Relaxed structures: Si0.0625Ge0.84375Sn0.09375/Si on Si0.78125Ge0.21875(110)

Each layer is strained to the substrate's lattice, and an alloy is one quasirandom cell.

Bulk Si0.0625Ge0.84375Sn0.09375, strained in its (110) plane (27 Ge, 2 Si and 3 Sn atoms), relaxed in r2SCAN+rVV10:
32
Lattice="7.7499 0 0 0 10.96 0 0 0 8.2932" pbc="T T T"
Ge 3.961 0.102 1.039
Ge 7.669 0.098 1.037
Si 1.841 4.022 1.041
Ge 5.9 4.004 1.04
Sn 3.867 5.478 1.034
Sn 1.941 9.539 1.042
Ge 5.815 9.563 1.041
Ge 0.001 5.483 1.069
Ge 3.895 1.397 3.105
Ge 7.725 1.373 3.117
Ge 1.92 2.771 3.093
Ge 5.824 2.788 3.122
Si 7.716 6.773 3.11
Ge 1.897 8.083 3.128
Ge 5.857 8.252 3.126
Ge 3.918 6.837 3.202
Ge 3.956 0.11 5.181
Ge 7.671 0.124 5.182
Ge 1.924 4.089 5.179
Ge 5.822 4.079 5.179
Ge 3.892 5.472 5.182
Ge 7.729 5.508 5.154
Sn 1.919 9.572 5.177
Ge 5.835 9.595 5.179
Ge 7.725 1.37 7.249
Ge 5.831 2.794 7.244
Ge 3.919 6.84 7.161
Ge 1.922 8.108 7.239
Ge 5.835 8.275 7.241
Ge 3.895 1.402 7.262
Ge 1.912 2.777 7.274
Ge 7.714 6.763 7.26

A superlattice of the two layers (54 Ge, 68 Si and 6 Sn atoms), relaxed in r2SCAN:
128
Lattice="7.7499 0 0 0 10.96 0 0 0 31.8863" pbc="T T T"
Ge 7.668 0.108 1.039
Ge 5.901 4.003 0.991
Sn 3.856 5.498 0.998
Sn 1.939 9.529 0.988
Ge 5.817 9.549 1.048
Ge 3.961 0.105 1.058
Si 1.84 4.008 1.057
Ge 0.013 5.504 1.057
Ge 3.902 1.402 3.12
Ge 7.718 1.381 3.122
Ge 1.921 2.774 3.114
Ge 5.823 2.817 3.108
Si 7.715 6.766 3.116
Ge 1.898 8.082 3.099
Ge 5.859 8.251 3.137
Ge 3.919 6.826 3.199
Ge 3.957 0.111 5.19
Ge 7.669 0.13 5.189
Ge 1.925 4.091 5.194
Ge 5.823 4.083 5.187
Ge 3.891 5.479 5.198
Ge 7.732 5.513 5.166
Sn 1.918 9.569 5.164
Ge 5.836 9.593 5.191
Ge 3.916 6.844 7.186
Ge 3.895 1.4 7.27
Ge 7.726 1.369 7.265
Ge 1.914 2.779 7.283
Ge 5.831 2.797 7.258
Ge 7.717 6.771 7.27
Ge 1.922 8.124 7.252
Ge 5.835 8.277 7.254
Ge 3.962 0.105 9.342
Si 1.841 4.024 9.338
Ge 5.815 9.565 9.344
Ge 7.67 0.098 9.352
Ge 5.898 4.01 9.354
Ge 0.004 5.485 9.369
Sn 3.864 5.489 9.367
Sn 1.943 9.537 9.375
Ge 3.899 1.403 11.402
Ge 7.722 1.366 11.439
Ge 1.917 2.769 11.381
Ge 5.828 2.802 11.448
Si 7.717 6.769 11.411
Ge 5.862 8.251 11.424
Ge 3.917 6.844 11.549
Ge 1.892 8.09 11.48
Ge 3.955 0.099 13.458
Ge 7.67 0.12 13.516
Ge 1.928 4.092 13.453
Ge 5.82 4.088 13.52
Ge 7.739 5.522 13.462
Ge 5.83 9.578 13.48
Ge 3.882 5.494 13.55
Sn 1.923 9.551 13.565
Ge 3.89 1.357 15.546
Ge 1.939 2.784 15.527
Ge 5.811 8.26 15.547
Ge 7.735 1.375 15.585
Ge 5.81 2.806 15.595
Ge 3.896 6.788 15.61
Ge 7.73 6.792 15.562
Ge 1.939 8.171 15.714
Si 1.939 4.124 17.525
Si 7.741 5.45 17.544
Si 5.812 9.608 17.53
Si 0 10.944 17.538
Si 3.874 10.947 17.524
Si 5.811 4.122 17.581
Si 3.884 5.451 17.576
Si 1.938 9.607 17.595
Si 0.003 1.37 19.441
Si 3.871 1.37 19.435
Si 1.937 2.729 19.429
Si 0.002 6.86 19.436
Si 5.813 8.215 19.434
Si 5.813 2.713 19.454
Si 3.873 6.864 19.452
Si 1.937 8.217 19.477
Si 1.937 4.112 21.347
Si 3.876 5.472 21.35
Si 7.748 5.473 21.348
Si 5.813 9.594 21.35
Si 5.813 4.11 21.353
Si 1.936 9.595 21.373
Si 0.001 10.953 21.355
Si 3.873 10.953 21.354
Si 3.876 1.375 23.268
Si 7.749 1.375 23.265
Si 1.936 2.736 23.269
Si 5.813 2.735 23.266
Si 7.748 6.849 23.267
Si 3.876 6.852 23.257
Si 1.937 8.208 23.265
Si 5.813 8.215 23.265
Si 1.938 4.114 25.188
Si 5.811 4.112 25.177
Si 3.877 5.473 25.161
Si 7.748 5.474 25.186
Si 1.937 9.592 25.16
Si 5.813 9.593 25.184
Si 0.002 10.955 25.176
Si 3.873 10.953 25.184
Si 0.002 1.381 27.086
Si 3.872 1.368 27.105
Si 1.94 2.739 27.112
Si 5.809 2.725 27.082
Si 3.874 6.849 27.064
Si 0 6.856 27.102
Si 1.94 8.214 27.057
Si 5.809 8.215 27.102
Si 1.929 9.608 28.942
Si 1.937 4.112 29.04
Si 5.813 4.107 28.984
Si 3.884 5.459 28.96
Si 7.741 5.457 29.009
Si 5.82 9.611 29.012
Si 0.003 10.956 28.988
Si 3.871 10.958 29.032
Si 3.89 6.918 30.781
Si 1.917 8.152 30.754
Si 3.881 1.405 30.939
Si 7.742 1.372 30.894
Si 5.83 2.714 30.876
Si 7.738 6.83 30.918
Si 5.833 8.229 30.916
Si 1.915 2.725 30.967
